Relaxed surfaces of La7Rh2Pt2Te6K (P-3m1)

Miller indices refer to the conventional cell with roughly a = 4.4 Å, c = 32.5 Å. A slab's termination, or an adsorbate's site, needn't be the most stable one. Unless it was free, the lattice is the bulk crystal's, which may come from another functional.

A (0001) slab (2 K, 14 La, 4 Pt, 4 Rh and 12 Te atoms), relaxed in r2SCAN+rVV10:
36
Lattice="4.4413 0 0 0 7.6926 0 0 0 47.8111" pbc="T T F"
K 0 0.004 8.121
Te 0 2.613 10.122
Te 2.221 6.357 10.132
La 2.221 1.298 11.984
La 0 5.112 12.037
Te 0 0.007 13.965
Te 2.221 3.838 13.983
La 0 2.563 15.91
La 2.221 6.411 15.907
Te 2.221 1.281 17.882
Te 0 5.131 17.879
La 0 0 20.036
La 2.221 3.848 20.034
Rh 2.221 1.283 21.903
Pt 0 2.565 21.885
Rh 0 5.129 21.903
Pt 2.221 6.411 21.887
La 0 0.001 23.906
La 2.221 3.845 23.905
Pt 2.221 1.282 25.926
Rh 0 2.564 25.909
Pt 0 5.128 25.924
Rh 2.221 6.41 25.908
La 2.221 3.847 27.775
La 0 7.69 27.778
Te 0 2.566 29.93
Te 2.221 6.408 29.932
La 2.221 1.283 31.901
La 0 5.127 31.904
Te 0 0.008 33.828
Te 2.221 3.839 33.847
La 0 2.548 35.827
La 2.221 6.427 35.774
Te 2.221 1.233 37.689
Te 0 5.182 37.679
K 2.221 3.843 39.69

A (0001) slab with KLa4Te6 beyond the crystal's formula (2 K, 11 La, 2 Pt, 2 Rh and 12 Te atoms), relaxed in r2SCAN+rVV10:
29
Lattice="4.4413 0 0 -2.2207 3.8463 0 0 0 67.9346" pbc="T T F"
Te 0 2.564 7.83
La 2.221 1.282 9.542
Te 0 0 11.682
La 0 2.564 13.685
Te 2.221 1.282 15.561
K 0 0 17.888
Te 0 2.564 20.201
La 2.221 1.282 22.09
Te 0 0 24.04
La 0 2.564 25.971
Te 2.221 1.282 27.942
La 0 0 30.099
Pt 0 2.564 31.948
Rh 2.221 1.282 31.964
La 0 0 33.967
Pt 2.221 1.282 35.987
Rh 0 2.564 35.97
La 0 0 37.836
Te 0 2.564 39.992
La 2.221 1.282 41.964
Te 0 0 43.895
La 0 2.564 45.845
Te 2.221 1.282 47.734
K 0 0 50.047
Te 0 2.564 52.374
La 2.221 1.282 54.25
Te 0 0 56.252
La 0 2.564 58.393
Te 2.221 1.282 60.104

A (0001) slab with K beyond the crystal's formula (2 K, 7 La, 2 Pt, 2 Rh and 6 Te atoms), relaxed in r2SCAN+rVV10:
19
Lattice="4.4413 0 0 -2.2207 3.8463 0 0 0 47.8111" pbc="T T F"
K 0 0 7.919
Te 0 2.564 10.111
La 2.221 1.282 12.05
Te 0 0 13.978
La 0 2.564 15.892
Te 2.221 1.282 17.874
La 0 0 20.038
Rh 2.221 1.282 21.902
Pt 0 2.564 21.886
La 0 0 23.906
Pt 2.221 1.282 25.925
Rh 0 2.564 25.909
La 0 0 27.773
Te 0 2.564 29.938
La 2.221 1.282 31.919
Te 0 0 33.833
La 0 2.564 35.761
Te 2.221 1.282 37.7
K 0 0 39.892
